Relaxed structures: Fm-3m Pt(100) on C2/m CuAl(10-1)

10 cells of Pt(100) on 2 of CuAl(10-1), with [001] along [010]; the film is strained by +3.2% and −0.4% in the plane and −2.1% along its normal. The learned potential PET-MAD placed the film on the substrate, for up to three pairs of terminations. DFT then relaxed up to 6 Å on each side of the interface, with the rest of the substrate held and the rest of the film rigid, and the same atoms of each slab alone.

The interface (Al40Cu40Pt60), relaxed in r2SCAN+rVV10:
140
Lattice="4.0622 0 0 0 19.5908 0 0 0 38.4" pbc="T T F"
Cu 2.03 6.043 7.306
Cu 2.03 15.838 7.306
Al 2.03 8.544 7.817
Al 2.03 18.339 7.817
Al 4.062 4.831 7.999
Al 4.062 14.626 7.999
Cu 0 7.257 8.111
Cu 0 17.052 8.111
Cu 4.062 9.779 8.359
Cu 4.062 19.574 8.359
Cu 0 2.511 8.594
Cu 0 12.306 8.594
Al 2.032 1.268 8.96
Al 2.032 11.063 8.96
Cu 2.03 3.859 9.181
Cu 2.03 13.655 9.181
Al 2.03 6.321 9.659
Al 2.03 16.116 9.659
Al 4.061 8.22 10.322
Al 4.061 18.016 10.322
Cu 4.061 1.043 10.605
Cu 4.061 10.838 10.605
Al 0 3.772 10.776
Al 0 13.567 10.776
Cu 2.03 2.398 11.452
Cu 2.03 12.194 11.452
Al 2.032 0.008 11.575
Al 2.032 9.803 11.575
Cu 2.029 4.889 11.661
Cu 2.029 14.685 11.661
Cu 2.031 7.441 11.828
Cu 2.031 17.237 11.828
Al 0 6.117 12.417
Al 0 15.913 12.417
Cu 0 8.748 12.728
Cu 0 18.543 12.728
Al 0 1.545 12.939
Al 0 11.341 12.939
Al 2.031 3.388 13.701
Al 2.031 13.183 13.701
Cu 2.031 5.981 13.912
Cu 2.031 15.776 13.912
Al 2.031 8.611 14.223
Al 2.031 18.407 14.223
Cu 0.027 7.335 14.915
Cu 4.035 17.128 14.918
Cu 3.985 0.026 15.058
Al 4.026 4.945 15.063
Cu 0.076 9.82 15.062
Al 0.034 14.736 15.064
Cu 3.97 2.537 15.16
Cu 0.093 12.332 15.159
Al 1.906 1.172 15.874
Al 2.154 10.969 15.877
Cu 1.9 3.881 16.059
Cu 2.163 13.667 16.075
Al 2.1 6.536 16.254
Al 1.963 16.322 16.253
Al 0.406 8.442 17.243
Al 3.614 18.253 17.237
Cu 3.833 1.107 17.387
Cu 0.222 10.899 17.382
Al 3.735 3.706 17.657
Al 0.317 13.497 17.669
Cu 1.699 2.325 18.104
Cu 2.353 12.094 18.129
Cu 1.624 5.089 18.173
Cu 2.433 14.896 18.186
Cu 2.603 7.394 18.395
Cu 1.403 17.186 18.382
Al 2.858 9.502 19.602
Al 1.133 19.292 19.601
Cu 0.666 7.469 19.676
Cu 3.336 17.258 19.665
Al 3.292 1.712 19.82
Al 0.707 11.511 19.82
Al 0.91 15.379 20.037
Al 1.157 3.703 20.122
Al 3.087 5.591 20.052
Al 2.844 13.496 20.128
Pt 0.772 9.511 21.282
Pt 3.221 19.3 21.275
Pt 1.212 1.58 21.366
Pt 2.795 7.665 21.381
Pt 2.785 11.376 21.369
Pt 1.2 17.453 21.376
Pt 3.181 3.572 21.572
Pt 0.97 5.662 21.591
Pt 0.82 13.37 21.574
Pt 3.029 15.46 21.585
Pt 3.113 1.614 23.492
Pt 1.077 3.596 23.525
Pt 3.004 5.65 23.519
Pt 0.9 7.651 23.46
Pt 2.924 9.531 23.465
Pt 0.882 11.412 23.494
Pt 2.921 13.395 23.525
Pt 0.992 15.448 23.517
Pt 3.093 17.445 23.459
Pt 1.069 19.323 23.46
Pt 1.022 1.676 25.431
Pt 3.05 3.642 25.422
Pt 0.987 5.613 25.41
Pt 2.988 7.579 25.421
Pt 0.957 9.519 25.445
Pt 2.974 11.474 25.431
Pt 0.947 13.44 25.423
Pt 3.009 15.41 25.41
Pt 1.008 17.375 25.421
Pt 3.038 19.314 25.444
Pt 3.014 1.688 27.325
Pt 0.983 3.647 27.325
Pt 3.014 5.606 27.325
Pt 0.983 7.565 27.325
Pt 3.014 9.524 27.325
Pt 0.983 11.483 27.325
Pt 3.014 13.443 27.325
Pt 0.983 15.402 27.325
Pt 3.014 17.361 27.325
Pt 0.983 19.32 27.325
Pt 0.983 1.688 29.244
Pt 3.014 3.648 29.244
Pt 0.983 5.607 29.244
Pt 3.014 7.566 29.244
Pt 0.983 9.525 29.244
Pt 3.014 11.484 29.244
Pt 0.983 13.443 29.244
Pt 3.014 15.402 29.244
Pt 0.983 17.361 29.244
Pt 3.014 19.32 29.244
Pt 3.013 1.69 31.116
Pt 0.982 3.649 31.116
Pt 3.013 5.608 31.116
Pt 0.982 7.567 31.116
Pt 3.013 9.526 31.116
Pt 0.982 11.485 31.116
Pt 3.013 13.444 31.116
Pt 0.982 15.403 31.116
Pt 3.013 17.362 31.116
Pt 0.982 19.322 31.116

The strained slab of Fm-3m Pt(100) alone (Pt60), relaxed in r2SCAN+rVV10:
60
Lattice="4.0622 0 0 0 19.5908 0 0 0 23.04" pbc="T T F"
Pt 0.983 1.681 6.799
Pt 3.013 3.641 6.799
Pt 0.982 5.6 6.799
Pt 3.013 7.559 6.799
Pt 0.983 9.518 6.799
Pt 3.014 11.477 6.799
Pt 0.983 13.436 6.799
Pt 3.015 15.395 6.799
Pt 0.984 17.354 6.799
Pt 3.015 19.313 6.799
Pt 3.014 1.681 8.665
Pt 0.982 3.64 8.665
Pt 3.013 5.599 8.665
Pt 0.982 7.558 8.665
Pt 3.013 9.518 8.665
Pt 0.982 11.476 8.665
Pt 3.014 13.435 8.665
Pt 0.984 15.395 8.665
Pt 3.015 17.354 8.665
Pt 0.983 19.313 8.665
Pt 0.982 1.681 10.566
Pt 3.013 3.64 10.566
Pt 0.982 5.599 10.566
Pt 3.013 7.558 10.566
Pt 0.982 9.517 10.566
Pt 3.013 11.476 10.566
Pt 0.982 13.435 10.566
Pt 3.014 15.395 10.566
Pt 0.983 17.354 10.566
Pt 3.014 19.313 10.566
Pt 3.013 1.681 12.479
Pt 0.982 3.64 12.479
Pt 3.013 5.599 12.479
Pt 0.982 7.558 12.479
Pt 3.013 9.517 12.479
Pt 0.982 11.476 12.479
Pt 3.013 13.436 12.479
Pt 0.982 15.395 12.479
Pt 3.013 17.354 12.479
Pt 0.982 19.313 12.479
Pt 0.982 1.681 14.399
Pt 3.013 3.641 14.399
Pt 0.982 5.6 14.399
Pt 3.013 7.559 14.399
Pt 0.982 9.518 14.399
Pt 3.013 11.477 14.399
Pt 0.982 13.436 14.399
Pt 3.013 15.395 14.399
Pt 0.982 17.354 14.399
Pt 3.013 19.313 14.399
Pt 3.013 1.683 16.271
Pt 0.982 3.642 16.271
Pt 3.013 5.601 16.271
Pt 0.982 7.56 16.271
Pt 3.013 9.519 16.271
Pt 0.982 11.478 16.271
Pt 3.013 13.437 16.271
Pt 0.982 15.396 16.271
Pt 3.013 17.355 16.271
Pt 0.982 19.314 16.271

The interface (Al40Cu40Pt60), relaxed in r2SCAN+rVV10:
140
Lattice="4.0622 0 0 0 19.5908 0 0 0 38.4" pbc="T T F"
Al 2.026 6.399 7.202
Al 2.026 16.195 7.202
Al 4.061 8.195 7.687
Al 4.061 17.991 7.687
Cu 4.061 1.003 8.037
Cu 4.061 10.798 8.037
Al 4.061 3.604 8.449
Al 4.061 13.399 8.449
Al 2.03 9.722 8.784
Al 2.03 19.517 8.784
Cu 2.03 2.321 8.93
Cu 2.03 12.116 8.93
Cu 2.029 4.835 9.08
Cu 2.029 14.631 9.08
Cu 2.029 7.428 9.407
Cu 2.029 17.223 9.407
Al 4.061 6.081 9.823
Al 4.061 15.877 9.823
Cu 4.061 8.745 10.179
Cu 4.061 18.54 10.179
Al 4.06 1.45 10.417
Al 4.06 11.245 10.417
Al 2.03 3.339 11.132
Al 2.03 13.135 11.132
Cu 2.031 5.925 11.412
Cu 2.031 15.721 11.412
Al 2.031 8.65 11.675
Al 2.031 18.445 11.675
Cu 4.061 7.272 12.316
Cu 4.061 17.068 12.316
Cu 4.061 0.006 12.495
Al 0.001 4.898 12.458
Cu 4.061 9.801 12.495
Al 0.001 14.694 12.458
Cu 0 2.539 12.579
Cu 0 12.335 12.579
Al 2.031 1.212 13.261
Al 2.031 11.008 13.261
Cu 2.031 3.843 13.572
Cu 2.031 13.639 13.572
Al 2.031 6.436 13.783
Al 2.031 16.231 13.783
Al 0 8.278 14.545
Al 0 18.074 14.545
Cu 0 1.076 14.756
Cu 0 10.871 14.756
Al 0 3.67 15.048
Al 0 13.533 15.1
Cu 2.031 2.394 15.721
Cu 2.031 12.207 15.715
Cu 2.031 4.892 15.767
Al 2.031 0.049 15.939
Cu 2.031 14.767 15.862
Cu 2.031 7.456 15.953
Al 2.031 9.851 15.972
Cu 2.031 17.245 16.052
Al 0 6.068 16.583
Al 0 15.907 16.755
Cu 0 8.734 16.905
Cu 0 18.729 16.871
Al 0 1.567 17.245
Al 0 11.512 17.18
Al 2.031 3.494 17.925
Cu 2.031 5.914 17.927
Al 2.031 13.271 17.878
Cu 2.03 15.804 18.292
Al 2.031 8.328 18.415
Cu 4.061 17.372 18.713
Cu 4.062 9.905 18.948
Cu 0 2.8 19.255
Al 0 5.276 19.361
Cu 4.062 0.122 19.615
Cu 4.061 12.291 19.638
Al 4.061 15.45 20.047
Al 2.03 17.797 20.001
Al 2.03 1.668 20.083
Cu 2.03 13.851 20.102
Cu 2.031 6.542 20.167
Cu 4.062 7.913 20.194
Al 2.03 10.222 20.265
Pt 2.031 4.056 20.538
Pt 4.061 17.703 21.481
Pt 4.061 2.04 21.659
Pt 4.062 5.851 21.739
Pt 4.061 10.125 21.664
Pt 2.03 15.835 21.697
Pt 2.03 19.582 21.702
Pt 2.03 12.014 21.836
Pt 4.061 13.842 21.817
Pt 2.03 8.21 21.912
Pt 2.03 2.128 23.624
Pt 4.061 3.968 23.589
Pt 2.03 5.895 23.591
Pt 4.061 0.114 23.654
Pt 4.061 7.985 23.692
Pt 4.061 15.881 23.697
Pt 2.03 17.762 23.707
Pt 2.03 10.024 23.82
Pt 4.061 11.928 23.789
Pt 2.03 13.935 23.788
Pt 2.03 0.169 25.596
Pt 4.061 2.107 25.599
Pt 2.03 4.055 25.597
Pt 4.061 5.983 25.562
Pt 2.03 7.922 25.583
Pt 4.061 17.813 25.633
Pt 4.061 9.917 25.668
Pt 2.03 11.942 25.669
Pt 4.061 13.911 25.654
Pt 2.03 15.861 25.659
Pt 4.061 0.156 27.524
Pt 2.03 2.115 27.524
Pt 4.061 4.074 27.524
Pt 2.03 6.033 27.524
Pt 4.061 7.992 27.524
Pt 2.03 9.951 27.524
Pt 4.061 11.91 27.524
Pt 2.03 13.869 27.524
Pt 4.061 15.828 27.524
Pt 2.03 17.787 27.524
Pt 2.03 0.156 29.443
Pt 4.061 2.115 29.443
Pt 2.03 4.074 29.443
Pt 4.061 6.033 29.443
Pt 2.03 7.992 29.443
Pt 4.061 9.951 29.443
Pt 2.03 11.91 29.443
Pt 4.061 13.87 29.443
Pt 2.03 15.829 29.443
Pt 4.061 17.788 29.443
Pt 4.061 0.157 31.315
Pt 2.029 2.116 31.315
Pt 4.061 4.075 31.315
Pt 2.029 6.035 31.315
Pt 4.061 7.994 31.315
Pt 2.029 9.953 31.315
Pt 4.061 11.912 31.315
Pt 2.029 13.871 31.315
Pt 4.061 15.83 31.315
Pt 2.029 17.789 31.315
